Relaxed structures: C2/m Ga4GeO8(001) on P42/mnm GeO2(110)

2 cells of Ga4GeO8(001) on 2 of GeO2(110), with [010] along [001]; the film is strained by +2.1% and −4.4% in the plane and +0.9% along its normal. The learned potential PET-MAD placed the film on the substrate, for up to three pairs of terminations. DFT then relaxed up to 6 Å on each side of the interface, with the rest of the substrate held and the rest of the film rigid, and the same atoms of each slab alone.

The interface (24 Ga, 30 Ge and 96 O atoms), relaxed in r2SCAN+rVV10:
150
Lattice="2.8753 0 0 0 12.4438 0 0 0 56" pbc="T T F"
O 2.872 0.003 7.331
O 2.872 6.225 7.331
O 1.437 1.957 8.429
O 1.436 4.259 8.42
Ge 1.435 6.22 8.405
O 1.437 8.179 8.429
O 1.436 10.481 8.42
Ge 1.435 12.442 8.405
Ge 2.874 3.109 8.716
Ge 2.874 9.331 8.716
O 0 6.217 9.771
O 0 12.438 9.771
O 2.875 3.111 10.513
O 2.875 9.333 10.513
Ge 2.875 -0.001 11.643
Ge 2.875 6.221 11.643
O 1.437 1.223 11.697
O 1.438 4.997 11.701
O 1.437 7.445 11.697
O 1.438 11.219 11.701
Ge 1.437 3.11 11.752
Ge 1.437 9.332 11.752
O 0 3.111 12.909
O 0 9.333 12.909
O 0 0 13.599
O 0 6.222 13.599
Ge 1.438 0 14.809
O 1.438 1.901 14.809
Ge 0 3.111 14.809
O 1.438 4.321 14.809
Ge 1.438 6.222 14.809
O 1.438 8.123 14.809
Ge 0 9.333 14.809
O 1.438 10.543 14.809
O 0 0 16.02
O 0 6.222 16.02
O 0 3.111 16.71
O 0 9.333 16.71
Ge 0 0 17.92
O 1.438 1.21 17.92
Ge 1.438 3.111 17.92
O 1.438 5.012 17.92
Ge 0 6.222 17.92
O 1.438 7.432 17.92
Ge 1.438 9.333 17.92
O 1.438 11.234 17.92
O 0 3.111 19.13
O 0 9.333 19.13
O 0 0 19.821
O 0 6.222 19.821
Ge 2.874 3.115 21.004
O 1.434 4.314 20.988
Ge 1.429 6.213 21.047
Ge 0.005 9.336 21.004
O 1.445 10.536 20.99
Ge 1.447 12.435 21.047
O 1.44 1.9 21.051
O 1.44 8.123 21.052
O 2.856 6.172 22.261
O 0.02 12.395 22.259
O 2.873 3.217 22.894
O 0.002 9.442 22.894
O 1.491 1.255 24.009
O 1.383 7.477 24.013
Ge 1.435 3.147 24.072
Ge 1.441 9.369 24.071
Ge 0.06 0.068 24.212
Ge 2.815 6.29 24.214
O 1.39 5.043 24.289
O 1.485 11.265 24.287
O 0.002 3.034 25.3
O 2.874 9.254 25.299
O 0.235 0.36 26.076
O 2.639 6.583 26.077
Ga 0.534 2.233 26.927
Ga 2.342 8.455 26.927
Ga 2.32 5.246 27.313
Ga 0.555 11.468 27.313
O 0.887 4.153 27.396
O 1.988 10.374 27.397
O 1.987 1.84 27.971
O 0.888 8.064 27.972
O 2.263 6.109 28.994
O 0.613 12.332 28.992
Ge 2.06 0.937 29.624
Ge 0.816 7.159 29.624
O 0.64 2.074 30.186
O 2.236 8.296 30.185
O 2.129 0.141 31.279
O 0.746 6.363 31.278
Ga 0.719 2.929 31.81
Ga 2.157 9.151 31.81
O 2.157 4.005 31.979
O 0.719 10.226 31.979
Ga 2.157 5.917 32.421
Ga 0.719 12.139 32.421
O 0.72 1.699 33.21
O 2.158 7.921 33.21
O 0.719 5.732 33.774
O 2.157 11.954 33.774
Ga 2.158 1.514 34.565
Ga 0.72 7.736 34.565
O 2.158 3.425 35.009
O 0.721 9.647 35.009
Ga 0.721 4.5 35.173
Ga 2.159 10.722 35.173
O 0.721 1.025 35.694
O 2.158 7.247 35.694
O 0.72 5.339 36.824
O 2.158 11.56 36.824
Ge 0.72 0.257 37.37
Ge 2.158 6.478 37.37
O 2.157 1.399 37.915
O 0.72 7.62 37.915
O 2.156 5.715 39.048
O 0.719 11.937 39.048
Ga 2.157 2.235 39.566
Ga 0.719 8.457 39.566
O 0.719 3.311 39.734
O 2.157 9.533 39.734
Ga 0.719 5.223 40.177
Ga 2.157 11.445 40.177
O 2.158 1.006 40.966
O 0.72 7.228 40.966
O 2.157 5.038 41.53
O 0.719 11.26 41.53
Ga 0.72 0.821 42.321
Ga 2.158 7.042 42.321
O 0.721 2.732 42.765
O 2.158 8.954 42.765
Ga 2.159 3.806 42.929
Ga 0.721 10.028 42.929
O 2.158 0.331 43.45
O 0.721 6.553 43.45
O 2.158 4.688 44.504
O 0.721 10.91 44.504
Ge 0.721 5.743 45.128
Ge 2.158 11.965 45.128
O 0.72 0.533 45.893
O 2.158 6.755 45.893
O 0.721 4.448 46.545
O 2.159 10.67 46.545
Ga 2.158 4.313 47.661
Ga 0.721 10.535 47.661
Ga 0.721 1.165 47.76
Ga 2.159 7.387 47.76
O 2.159 2.359 47.978
O 0.721 8.581 47.978
O 2.155 5.826 48.654
O 0.718 12.048 48.654

The strained slab of C2/m Ga4GeO8(001) alone (24 Ga, 6 Ge and 48 O atoms), relaxed in r2SCAN+rVV10:
78
Lattice="2.8753 0 0 0 12.4438 0 0 0 35.84" pbc="T T F"
O 0.719 0.912 6.64
O 2.156 7.135 6.641
O 0.719 4.364 7.306
O 2.156 10.586 7.305
Ga 2.156 5.561 7.515
Ga 0.719 11.784 7.515
Ga 0.719 2.425 7.646
Ga 2.156 8.647 7.646
O 2.156 2.281 8.765
O 0.719 8.503 8.766
O 2.156 6.189 9.373
O 0.719 12.412 9.373
Ge 2.156 0.95 10.16
Ge 0.719 7.172 10.16
O 0.719 1.992 10.817
O 2.156 8.214 10.817
O 2.157 0.049 11.778
O 0.72 6.271 11.778
Ga 0.72 2.924 12.363
Ga 2.157 9.146 12.363
O 2.157 4 12.531
O 0.72 10.222 12.531
Ga 2.157 5.912 12.974
Ga 0.72 12.134 12.974
O 0.721 1.694 13.763
O 2.159 7.916 13.763
O 0.72 5.727 14.327
O 2.157 11.949 14.327
Ga 2.158 1.509 15.118
Ga 0.721 7.731 15.118
O 2.159 3.421 15.562
O 0.721 9.642 15.562
Ga 0.721 4.495 15.726
Ga 2.159 10.717 15.726
O 0.721 1.02 16.247
O 2.159 7.242 16.247
O 0.721 5.334 17.377
O 2.159 11.556 17.377
Ge 0.721 0.252 17.923
Ge 2.158 6.474 17.923
O 2.158 1.394 18.468
O 0.72 7.615 18.468
O 2.157 5.71 19.601
O 0.719 11.932 19.601
Ga 2.157 2.231 20.119
Ga 0.72 8.452 20.119
O 0.72 3.306 20.288
O 2.157 9.528 20.288
Ga 0.72 5.218 20.73
Ga 2.157 11.44 20.73
O 2.159 1.001 21.519
O 0.721 7.223 21.519
O 2.157 5.033 22.083
O 0.72 11.255 22.083
Ga 0.721 0.816 22.874
Ga 2.158 7.037 22.874
O 0.721 2.727 23.318
O 2.159 8.949 23.318
Ga 2.159 3.801 23.482
Ga 0.721 10.023 23.482
O 2.159 0.326 24.003
O 0.721 6.548 24.003
O 2.159 4.683 25.057
O 0.721 10.905 25.057
Ge 0.721 5.738 25.681
Ge 2.159 11.96 25.681
O 0.721 0.528 26.446
O 2.158 6.75 26.446
O 0.721 4.443 27.098
O 2.159 10.665 27.098
Ga 2.159 4.308 28.214
Ga 0.721 10.53 28.214
Ga 0.722 1.16 28.314
Ga 2.159 7.382 28.314
O 2.16 2.354 28.531
O 0.722 8.576 28.531
O 2.156 5.821 29.207
O 0.718 12.043 29.207
